Relaxed surfaces of GdO2H (P21/m)

Miller indices refer to the conventional cell with roughly a = 4.3 Å, b = 3.7 Å, c = 6.1 Å, beta = 108.7°. A slab's termination, or an adsorbate's site, needn't be the most stable one. Unless it was free, the lattice is the bulk crystal's, which may come from another functional.

A (001) slab (6 Gd, 6 H and 12 O atoms), relaxed in r2SCAN:
24
Lattice="3.7112 0 0 0 4.343 0 0 0 31.9922" pbc="T T F"
H 0.928 3.285 6.745
O 0.928 3.261 7.703
Gd 2.783 3.252 9.159
O 2.783 1.088 9.938
O 0.928 3.23 10.551
Gd 0.928 1.071 11.337
H 2.783 3.612 12.671
O 2.783 0.227 12.76
O 0.928 2.174 13.478
H 0.928 3.134 13.548
Gd 2.783 1.323 14.906
O 2.783 3.512 15.726
O 0.928 1.281 16.274
Gd 0.928 3.471 17.093
H 2.783 1.66 18.452
O 2.783 2.619 18.522
O 0.928 0.223 19.239
H 0.928 1.182 19.329
Gd 2.783 3.722 20.663
O 2.783 1.563 21.448
O 0.928 3.705 22.062
Gd 0.928 1.542 22.841
O 2.783 1.531 24.297
H 2.783 1.508 25.254

A (011) slab (8 Gd, 8 H and 16 O atoms), relaxed in r2SCAN:
32
Lattice="4.343 0 0 -1.9502 6.8517 0 0 0 26.8059" pbc="T T F"
H -0.224 4.63 7.056
O 0.472 4.594 7.718
O 3.211 1.733 8.147
Gd 1.07 2.451 8.592
Gd 1.264 6.484 8.929
O 1.07 0.254 9.341
H 3.09 4.373 9.424
O 2.211 4.177 9.771
H -0.697 2.748 10.67
O 0.245 2.626 10.846
O 1.248 6.583 11.188
Gd 1.048 0.415 11.665
Gd 1.332 4.428 12.027
O -0.835 5.129 12.488
O 2.17 2.202 12.823
H 3.128 2.248 12.754
O 0.229 0.63 13.986
H 3.613 0.584 14.056
O 1.283 4.555 14.322
Gd -0.884 5.256 14.783
Gd 1.351 2.417 15.145
O -0.8 3.101 15.621
O 2.153 0.207 15.963
H 3.095 0.084 16.14
O 2.58 5.507 17.039
H 1.701 5.31 17.386
O 1.328 2.578 17.469
Gd -0.816 3.2 17.88
Gd 1.329 0.382 18.218
O 3.531 1.1 18.663
O -0.023 5.09 19.092
H 0.673 5.054 19.753

A (100) slab (6 Gd, 6 H and 12 O atoms), relaxed in r2SCAN:
24
Lattice="3.7112 0 0 0 6.0808 0 0 0 27.5968" pbc="T T F"
H 2.783 1.749 7.749
O 2.783 2.305 8.535
O 2.783 5.172 8.705
Gd 0.928 3.992 9.067
Gd 2.783 0.654 10.335
O 0.928 2.308 10.708
O 0.928 5.429 10.792
H 0.928 2.508 11.65
H 2.783 3.524 11.824
O 2.783 0.613 12.7
O 2.783 3.754 12.758
Gd 0.928 5.388 13.12
Gd 2.783 2.081 14.477
O 0.928 3.715 14.839
O 0.928 0.775 14.897
H 0.928 3.943 15.773
H 2.783 4.961 15.948
O 2.783 2.04 16.805
O 2.783 5.161 16.89
Gd 0.928 0.734 17.262
Gd 2.783 3.476 18.53
O 0.928 2.297 18.893
O 0.928 5.163 19.062
H 0.928 5.72 19.847

A (10-2) slab (8 Gd, 8 H and 16 O atoms), relaxed in r2SCAN:
32
Lattice="3.7112 0 0 0 8.8625 0 0 0 28.5745" pbc="T T F"
H 2.783 2.4 8.203
O 2.783 2.916 9.011
O 0.928 6.238 9.301
Gd 0.928 4.063 9.972
Gd 2.783 7 10.282
H 2.783 1.21 10.405
O 2.783 0.43 10.982
O 2.783 4.917 11.068
O 0.928 2.931 11.946
O 0.928 7.348 11.943
H 0.928 6.585 12.528
Gd 0.928 0.729 12.709
Gd 2.783 3.761 13.038
H 2.783 6.789 13.363
O 2.783 1.556 13.774
O 2.783 6.015 13.935
O 0.928 4.063 14.646
O 0.928 8.522 14.806
H 0.928 3.29 15.218
Gd 0.928 6.318 15.542
Gd 2.783 0.486 15.872
H 2.783 3.493 16.053
O 2.783 2.73 16.637
O 2.783 7.147 16.635
O 0.928 5.161 17.513
O 0.928 0.785 17.599
H 0.928 0.006 18.176
Gd 0.928 3.077 18.298
Gd 2.783 6.014 18.608
O 2.783 3.839 19.28
O 0.928 7.16 19.571
H 0.928 7.678 20.378

A (10-1) slab (6 Gd, 6 H and 12 O atoms), relaxed in r2SCAN:
24
Lattice="3.7112 0 0 0 6.2368 0 0 0 26.6917" pbc="T T F"
H 2.783 4.258 7.645
O 0.928 0.296 8.286
O 2.783 3.773 8.477
Gd 2.783 1.376 8.876
Gd 0.928 4.813 9.84
O 0.928 2.447 10.182
O 2.783 6.032 10.464
H 0.928 2.112 11.083
H 2.783 2.637 11.749
O 0.928 4.742 12.199
O 2.783 2.155 12.583
Gd 2.783 5.98 12.765
Gd 0.928 3.162 13.926
O 0.928 0.75 14.109
O 2.783 4.399 14.493
H 0.928 0.268 14.942
H 2.783 0.792 15.608
O 0.928 3.11 16.227
O 2.783 0.458 16.51
Gd 2.783 4.328 16.851
Gd 0.928 1.528 17.816
O 0.928 5.368 18.215
O 2.783 2.609 18.405
H 0.928 4.884 19.047

A (101) slab (8 Gd, 8 H and 16 O atoms), relaxed in r2SCAN:
32
Lattice="3.7112 0 0 0 8.531 0 0 0 26.0425" pbc="T T F"
H 0.928 1.43 6.759
O 0.928 0.962 7.595
O 2.783 6.306 7.912
H 2.783 2.939 8.596
Gd 2.783 8.409 8.625
Gd 0.928 5.431 8.777
O 2.783 3.741 9.127
O 0.928 7.489 9.67
O 2.783 1.002 10.658
O 0.928 4.761 11.031
H 2.783 6.392 11.379
Gd 2.783 3.15 11.49
Gd 0.928 0.073 11.681
H 0.928 5.42 11.732
O 2.783 6.997 12.126
O 0.928 2.217 12.493
O 2.783 4.195 13.6
O 0.928 7.945 13.967
H 2.783 0.991 14.362
Gd 2.783 6.338 14.413
Gd 0.928 3.261 14.604
H 0.928 0.019 14.715
O 2.783 1.651 15.062
O 0.928 5.409 15.436
O 2.783 7.453 16.424
O 0.928 2.67 16.966
Gd 2.783 0.98 17.316
H 0.928 3.472 17.497
Gd 0.928 6.533 17.469
O 0.928 0.105 18.181
O 2.783 5.45 18.498
H 2.783 4.98 19.334

A (201) slab (12 Gd, 12 H and 24 O atoms), relaxed in r2SCAN:
48
Lattice="3.7112 0 0 0 14.1649 0 0 0 26.2828" pbc="T T F"
H 0.928 1.913 7.407
O 2.783 12.274 7.898
O 0.928 1.299 8.143
H 2.783 8.684 8.146
O 2.783 9.529 8.61
Gd 0.928 11.255 8.574
Gd 2.783 0.058 8.971
H 2.783 3.221 9.539
O 2.783 6.672 9.659
O 0.928 13.128 9.836
O 2.783 3.882 10.238
Gd 0.928 5.632 10.319
O 0.928 10.222 10.69
Gd 2.783 8.578 10.861
O 2.783 0.813 11.168
H 2.783 11.767 11.315
H 0.928 10.769 11.482
O 0.928 7.434 11.66
Gd 0.928 13.872 12.01
O 2.783 12.212 12.168
O 0.928 4.452 12.33
Gd 2.783 2.772 12.389
H 2.783 5.971 13.125
O 2.783 9.185 13.13
O 0.928 1.667 13.186
H 0.928 4.881 13.191
Gd 0.928 8.08 13.927
O 2.783 6.401 13.986
O 0.928 12.806 14.148
Gd 2.783 11.146 14.306
O 2.783 3.418 14.656
H 2.783 0.083 14.834
H 0.928 13.25 15.001
O 0.928 10.04 15.148
Gd 0.928 2.275 15.455
O 2.783 0.631 15.626
Gd 2.783 5.22 15.998
O 0.928 6.97 16.078
O 2.783 11.89 16.48
O 0.928 4.18 16.657
H 0.928 7.631 16.777
Gd 0.928 10.795 17.345
O 0.928 1.324 17.706
Gd 2.783 13.762 17.742
H 0.928 2.168 18.17
O 2.783 9.554 18.173
O 0.928 12.743 18.418
H 2.783 8.94 18.91
